Relaxed surfaces of RbInO2 (Pbca)

Miller indices refer to the conventional cell with roughly a = 6.1 Å, b = 12.2 Å, c = 17.1 Å. A slab's termination, or an adsorbate's site, needn't be the most stable one. Unless it was free, the lattice is the bulk crystal's, which may come from another functional.

A (102) slab (48 In, 96 O and 48 Rb atoms), relaxed in r2SCAN:
192
Lattice="12.1014 0 0 0 20.872 0 0 0 30.4478" pbc="T T F"
Rb 9.537 0.626 8.209
Rb 8.615 11.062 8.209
Rb 0.323 5.453 8.545
Rb 5.727 15.889 8.545
Rb 6.051 5.61 8.555
Rb 0 16.046 8.555
Rb 3.333 10.218 8.679
Rb 2.718 20.654 8.679
O 11.152 2.964 8.751
O 7 13.4 8.751
O 8.061 2.8 9.105
O 10.091 13.236 9.105
O 4.584 7.791 9.218
O 1.467 18.227 9.218
O 1.364 8.257 9.497
O 4.687 18.693 9.497
O 10.121 9.045 9.946
O 6.419 10.316 9.862
O 8.031 19.481 9.946
O 11.733 20.752 9.862
O 10.092 5.635 10.037
In 9.087 7.349 10.037
O 8.06 16.071 10.037
In 9.065 17.785 10.037
In 0.087 1.866 10.139
In 5.964 12.302 10.139
In 9.635 3.594 10.194
O 5.049 3.722 10.175
In 8.517 14.03 10.194
O 1.002 14.158 10.175
In 2.956 7.196 10.329
In 3.095 17.632 10.329
In 6.638 2.489 10.505
In 11.514 12.925 10.505
O 2.092 1.843 10.581
O 2.233 5.282 10.648
O 3.959 12.279 10.581
O 3.818 15.718 10.648
O 7.232 7.149 10.687
In 12.073 9.114 10.724
O 10.921 17.585 10.687
In 6.079 19.55 10.724
In 5.712 8.657 10.914
In 0.339 19.093 10.914
O 5.894 0.687 11.104
In 3.202 3.501 11.059
O 0.157 11.123 11.104
In 2.848 13.937 11.059
O 10.927 2.73 11.591
O 7.225 13.166 11.591
Rb 9.402 0.299 12.008
O 8.02 3.353 12.01
O 3.972 7.971 11.966
Rb 8.75 10.735 12.008
O 10.132 13.789 12.01
O 2.078 18.407 11.966
Rb 11.942 5.341 12.251
Rb 6.21 15.777 12.251
Rb 5.775 5.384 12.394
Rb 0.276 15.82 12.394
O 0.389 8.182 12.52
O 5.661 18.618 12.52
Rb 2.812 10.418 12.675
Rb 3.239 20.854 12.675
O 6.355 9.371 12.86
O 11.797 19.807 12.86
O 3.803 3.256 13.03
O 2.248 13.692 13.03
Rb 8.588 7.23 13.32
Rb 9.564 17.666 13.32
Rb 0.153 1.643 13.592
Rb 6.005 1.68 13.624
Rb 0.045 12.116 13.624
Rb 5.898 12.079 13.592
Rb 2.628 6.697 13.843
Rb 3.422 17.133 13.843
In 8.834 3.518 13.984
In 9.318 13.954 13.984
O 10.03 9.375 14.276
O 8.122 19.811 14.276
In 11.956 8.692 14.445
In 6.196 19.128 14.445
O 1.039 4.23 14.492
O 5.012 14.666 14.492
O 9.999 5.098 14.636
O 8.153 15.534 14.636
In 5.701 8.677 14.674
In 0.35 19.113 14.674
O 9.71 1.839 14.779
In 2.843 3.336 14.841
O 6.267 6.69 14.783
O 8.442 12.275 14.779
In 3.208 13.772 14.841
O 11.885 17.126 14.783
O 7.145 3.652 15.207
O 1.095 10.133 15.241
O 11.007 14.088 15.207
O 4.956 20.569 15.241
In 9.259 0.013 15.607
In 8.893 10.449 15.607
O 2.391 1.51 15.669
O 0.216 7.095 15.664
O 3.659 11.946 15.669
O 5.834 17.531 15.664
In 11.752 5.108 15.774
O 3.948 8.687 15.812
In 6.401 15.544 15.774
O 2.102 19.123 15.812
In 5.905 5.093 16.003
O 7.089 9.555 15.955
In 0.145 15.529 16.003
O 11.063 19.991 15.955
O 3.98 4.409 16.172
O 2.071 14.845 16.172
In 2.783 10.267 16.464
In 3.268 20.703 16.464
Rb 8.679 7.088 16.605
Rb 9.473 17.524 16.605
Rb 6.096 1.669 16.823
Rb 12.056 12.105 16.823
Rb 11.948 1.706 16.856
Rb 6.204 12.142 16.856
Rb 2.538 6.555 17.128
Rb 3.513 16.991 17.128
O 8.298 0.093 17.418
O 9.854 10.529 17.418
O 0.304 4.414 17.588
O 5.747 14.85 17.588
Rb 8.862 3.367 17.773
Rb 9.29 13.803 17.773
O 6.44 5.603 17.928
O 11.712 16.039 17.928
Rb 11.826 8.4 18.053
Rb 6.327 18.837 18.053
Rb 5.891 8.444 18.197
Rb 0.159 18.88 18.197
Rb 2.7 3.05 18.44
O 1.97 10.432 18.438
Rb 3.351 13.486 18.44
O 4.081 20.868 18.438
O 10.023 5.814 18.482
O 8.129 16.25 18.482
O 1.174 0.618 18.857
O 4.876 11.054 18.857
O 6.207 2.662 19.344
O 11.945 13.098 19.344
In 9.253 10.284 19.389
In 8.899 20.72 19.389
In 11.762 5.128 19.534
In 6.39 15.564 19.534
In 6.022 4.671 19.724
In 0.029 15.107 19.724
O 1.181 6.636 19.761
O 8.283 8.503 19.8
O 4.87 17.072 19.761
O 9.869 18.939 19.8
In 5.464 0.86 19.942
O 10.01 1.506 19.867
In 0.587 11.296 19.942
O 8.142 11.942 19.867
In 9.006 6.589 20.119
In 9.146 17.025 20.119
In 12.014 1.483 20.308
O 11.1 10.063 20.273
In 3.585 10.19 20.253
In 6.138 11.919 20.308
O 7.052 20.499 20.273
In 2.466 20.626 20.253
In 3.036 6.436 20.41
O 4.041 8.149 20.411
In 3.015 16.872 20.41
O 2.009 18.585 20.411
O 4.07 4.74 20.502
O 1.98 15.176 20.502
O 0.368 3.469 20.586
O 5.682 13.905 20.586
O 7.415 5.528 20.95
O 10.737 15.964 20.95
O 10.634 5.994 21.23
O 7.518 16.43 21.23
O 4.04 0.549 21.343
O 2.01 10.985 21.343
O 0.949 0.385 21.697
O 5.101 10.821 21.697
Rb 9.383 3.567 21.769
Rb 8.769 14.003 21.769
Rb 0 8.175 21.892
Rb 6.374 8.332 21.903
Rb 6.05 18.611 21.892
Rb 11.778 18.768 21.903
Rb 2.565 2.723 22.239
Rb 3.486 13.159 22.239

A (010) slab (16 In, 32 O and 16 Rb atoms), relaxed in r2SCAN with the first 24 atoms held:
64
Lattice="6.0477 0 0 0 17.0101 0 0 0 28.343" pbc="T T F"
O 2.629 8.641 11.94
O 5.653 16.874 11.94
O 3.862 2.756 12.132
O 0.838 5.749 12.132
O 5.266 10.204 13.03
O 2.242 15.311 13.03
O 2.676 12.063 13.85
O 5.7 13.452 13.85
Rb 1.468 1.023 14.001
Rb 4.492 7.482 14.001
In 4.413 3.218 14.063
In 1.389 5.287 14.063
Rb 1.555 9.528 14.342
In 4.658 11.723 14.28
In 1.635 13.792 14.28
Rb 4.579 15.987 14.342
O 0.348 3.558 14.493
O 3.372 4.947 14.493
O 3.806 1.699 15.313
O 0.782 6.806 15.313
O 5.21 11.261 16.211
O 2.186 14.254 16.211
O 0.395 0.136 16.403
O 3.419 8.369 16.403
Rb 3.867 8.715 8.306
Rb 0.843 16.8 8.306
O 2.088 3.544 8.63
O 5.112 4.961 8.63
In 4.05 3.253 8.841
In 1.026 5.252 8.841
O 5.021 1.608 9.293
O 1.997 6.897 9.293
O 3.781 11.099 9.904
O 0.757 14.417 9.904
O 2.326 0.315 10.529
O 5.35 8.19 10.529
Rb 1.193 11.761 10.867
Rb 4.217 13.755 10.867
In 4.148 0.913 11.126
In 1.125 7.592 11.126
Rb 0.993 2.746 11.268
Rb 4.017 5.759 11.268
In 4.236 9.791 11.326
In 1.212 15.724 11.326
In 4.835 1.286 17.017
In 1.811 7.219 17.017
Rb 2.031 11.251 17.075
Rb 5.055 14.264 17.075
In 4.923 9.418 17.217
In 1.899 16.097 17.217
Rb 1.831 3.255 17.476
Rb 4.854 5.25 17.476
O 0.698 8.82 17.814
O 3.722 16.695 17.814
O 5.29 2.593 18.439
O 2.266 5.912 18.439
O 4.051 10.113 19.05
O 1.027 15.402 19.05
In 5.022 11.758 19.502
In 1.998 13.757 19.502
O 0.936 12.049 19.713
O 3.96 13.466 19.713
Rb 5.204 0.21 20.037
Rb 2.18 8.295 20.037
